Relaxed structures: HgScAu2Si2

Biaxial strain was applied to HgScAu2Si2 in the (0001) plane. Positive strain is tensile. Indices refer to the conventional cell of the ordered crystal (P-6m2). The atoms and the rest of the lattice relaxed, so that the only stress is the imposed one.

HgScAu2Si2 (P-6m2), relaxed in r2SCAN+SOC (our DFT code):
{"group": "P-6m2", "cell": {"a": 4.203, "c": 7.171}, "sites": [["Au", "2h", "1/3", "2/3", 0.267], ["Hg", "1b", 0, 0, 0.5], ["Sc", "1a", 0, 0, 0], ["Si", "2i", "2/3", "1/3", 0.1822]]}

HgScAu2Si2 (P-6m2), +1.5% biaxial strain in the (0001) plane, relaxed in r2SCAN (our DFT code):
{"group": "P-6m2", "cell": {"a": 4.291, "c": 7.055}, "sites": [["Au", "2h", "1/3", "2/3", 0.2606], ["Hg", "1b", 0, 0, 0.5], ["Sc", "1a", 0, 0, 0], ["Si", "2i", "2/3", "1/3", 0.182]]}

HgScAu2Si2 (P-6m2), +1.5% biaxial strain in the (0001) plane, relaxed in PBEsol (our DFT code):
{"group": "P-6m2", "cell": {"a": 4.269, "c": 6.873}, "sites": [["Au", "2h", "1/3", "2/3", 0.265], ["Hg", "1b", 0, 0, 0.5], ["Sc", "1a", 0, 0, 0], ["Si", "2i", "2/3", "1/3", 0.1875]]}

HgScAu2Si2 (P-6m2), +1.5% biaxial strain in the (0001) plane, relaxed in LDA (VASP):
{"group": "P-6m2", "cell": {"a": 4.239, "c": 6.831}, "sites": [["Au", "2h", "1/3", "2/3", 0.2661], ["Hg", "1b", 0, 0, 0.5], ["Sc", "1a", 0, 0, 0], ["Si", "2i", "2/3", "1/3", 0.1876]]}

HgScAu2Si2 (P-6m2), +1.5% biaxial strain in the (0001) plane, relaxed in r2SCAN+SOC (our DFT code):
{"group": "P-6m2", "cell": {"a": 4.266, "c": 7.06}, "sites": [["Au", "2h", "1/3", "2/3", 0.264], ["Hg", "1b", 0, 0, 0.5], ["Sc", "1a", 0, 0, 0], ["Si", "2i", "2/3", "1/3", 0.1833]]}

HgScAu2Si2 (P-6m2), +1.5% biaxial strain in the (0001) plane, relaxed in HSE06 (our DFT code):
{"group": "P-6m2", "cell": {"a": 4.285, "c": 7.015}, "sites": [["Au", "2h", "1/3", "2/3", 0.2649], ["Hg", "1b", 0, 0, 0.5], ["Sc", "1a", 0, 0, 0], ["Si", "2i", "2/3", "1/3", 0.1835]]}

HgScAu2Si2 (P-6m2), +3% biaxial strain in the (0001) plane, relaxed in r2SCAN (our DFT code):
{"group": "P-6m2", "cell": {"a": 4.354, "c": 6.954}, "sites": [["Au", "2h", "1/3", "2/3", 0.2563], ["Hg", "1b", 0, 0, 0.5], ["Sc", "1a", 0, 0, 0], ["Si", "2i", "2/3", "1/3", 0.1828]]}

HgScAu2Si2 (P-6m2), +3% biaxial strain in the (0001) plane, relaxed in PBEsol (our DFT code):
{"group": "P-6m2", "cell": {"a": 4.332, "c": 6.761}, "sites": [["Au", "2h", "1/3", "2/3", 0.2617], ["Hg", "1b", 0, 0, 0.5], ["Sc", "1a", 0, 0, 0], ["Si", "2i", "2/3", "1/3", 0.189]]}

HgScAu2Si2 (P-6m2), +3% biaxial strain in the (0001) plane, relaxed in LDA (VASP):
{"group": "P-6m2", "cell": {"a": 4.301, "c": 6.716}, "sites": [["Au", "2h", "1/3", "2/3", 0.2632], ["Hg", "1b", 0, 0, 0.5], ["Sc", "1a", 0, 0, 0], ["Si", "2i", "2/3", "1/3", 0.1892]]}

HgScAu2Si2 (P-6m2), +3% biaxial strain in the (0001) plane, relaxed in r2SCAN+SOC (our DFT code):
{"group": "P-6m2", "cell": {"a": 4.329, "c": 6.952}, "sites": [["Au", "2h", "1/3", "2/3", 0.2602], ["Hg", "1b", 0, 0, 0.5], ["Sc", "1a", 0, 0, 0], ["Si", "2i", "2/3", "1/3", 0.1844]]}

HgScAu2Si2 (P-6m2), +3% biaxial strain in the (0001) plane, relaxed in HSE06 (our DFT code):
{"group": "P-6m2", "cell": {"a": 4.348, "c": 6.907}, "sites": [["Au", "2h", "1/3", "2/3", 0.2592], ["Hg", "1b", 0, 0, 0.5], ["Sc", "1a", 0, 0, 0], ["Si", "2i", "2/3", "1/3", 0.1845]]}

HgScAu2Si2 (P-6m2), +4.5% biaxial strain in the (0001) plane, relaxed in r2SCAN (our DFT code):
{"group": "P-6m2", "cell": {"a": 4.418, "c": 6.86}, "sites": [["Au", "2h", "1/3", "2/3", 0.2501], ["Hg", "1b", 0, 0, 0.5], ["Sc", "1a", 0, 0, 0], ["Si", "2i", "2/3", "1/3", 0.1836]]}

HgScAu2Si2 (P-6m2), +4.5% biaxial strain in the (0001) plane, relaxed in PBEsol (our DFT code):
{"group": "P-6m2", "cell": {"a": 4.395, "c": 6.641}, "sites": [["Au", "2h", "1/3", "2/3", 0.2566], ["Hg", "1b", 0, 0, 0.5], ["Sc", "1a", 0, 0, 0], ["Si", "2i", "2/3", "1/3", 0.1907]]}

HgScAu2Si2 (P-6m2), +4.5% biaxial strain in the (0001) plane, relaxed in LDA (VASP):
{"group": "P-6m2", "cell": {"a": 4.364, "c": 6.593}, "sites": [["Au", "2h", "1/3", "2/3", 0.2584], ["Hg", "1b", 0, 0, 0.5], ["Sc", "1a", 0, 0, 0], ["Si", "2i", "2/3", "1/3", 0.1911]]}

HgScAu2Si2 (P-6m2), +4.5% biaxial strain in the (0001) plane, relaxed in r2SCAN+SOC (our DFT code):
{"group": "P-6m2", "cell": {"a": 4.392, "c": 6.848}, "sites": [["Au", "2h", "1/3", "2/3", 0.2552], ["Hg", "1b", 0, 0, 0.5], ["Sc", "1a", 0, 0, 0], ["Si", "2i", "2/3", "1/3", 0.1854]]}

HgScAu2Si2 (P-6m2), +4.5% biaxial strain in the (0001) plane, relaxed in HSE06 (our DFT code):
{"group": "P-6m2", "cell": {"a": 4.411, "c": 6.806}, "sites": [["Au", "2h", "1/3", "2/3", 0.2541], ["Hg", "1b", 0, 0, 0.5], ["Sc", "1a", 0, 0, 0], ["Si", "2i", "2/3", "1/3", 0.186]]}

HgScAu2Si2 (P-6m2), +4.5% biaxial strain in the (0001) plane, other dimensions held, relaxed in r2SCAN (our DFT code):
{"group": "P-6m2", "cell": {"a": 4.418, "c": 7.163}, "sites": [["Au", "2h", "1/3", "2/3", 0.2399], ["Hg", "1b", 0, 0, 0.5], ["Sc", "1a", 0, 0, 0], ["Si", "2i", "2/3", "1/3", 0.1775]]}

HgScAu2Si2 (P-6m2), +4.5% biaxial strain in the (0001) plane, other dimensions held, relaxed in PBEsol (our DFT code):
{"group": "P-6m2", "cell": {"a": 4.395, "c": 6.998}, "sites": [["Au", "2h", "1/3", "2/3", 0.2526], ["Hg", "1b", 0, 0, 0.5], ["Sc", "1a", 0, 0, 0], ["Si", "2i", "2/3", "1/3", 0.1839]]}

HgScAu2Si2 (P-6m2), +4.5% biaxial strain in the (0001) plane, other dimensions held, relaxed in LDA (VASP):
{"group": "P-6m2", "cell": {"a": 4.364, "c": 6.961}, "sites": [["Au", "2h", "1/3", "2/3", 0.2561], ["Hg", "1b", 0, 0, 0.5], ["Sc", "1a", 0, 0, 0], ["Si", "2i", "2/3", "1/3", 0.1847]]}

HgScAu2Si2 (P-6m2), +4.5% biaxial strain in the (0001) plane, other dimensions held, relaxed in r2SCAN+SOC (our DFT code):
{"group": "P-6m2", "cell": {"a": 4.392, "c": 7.171}, "sites": [["Au", "2h", "1/3", "2/3", 0.246], ["Hg", "1b", 0, 0, 0.5], ["Sc", "1a", 0, 0, 0], ["Si", "2i", "2/3", "1/3", 0.1792]]}

HgScAu2Si2 (P-6m2), +4.5% biaxial strain in the (0001) plane, other dimensions held, relaxed in HSE06 (our DFT code):
{"group": "P-6m2", "cell": {"a": 4.411, "c": 7.126}, "sites": [["Au", "2h", "1/3", "2/3", 0.2445], ["Hg", "1b", 0, 0, 0.5], ["Sc", "1a", 0, 0, 0], ["Si", "2i", "2/3", "1/3", 0.1789]]}
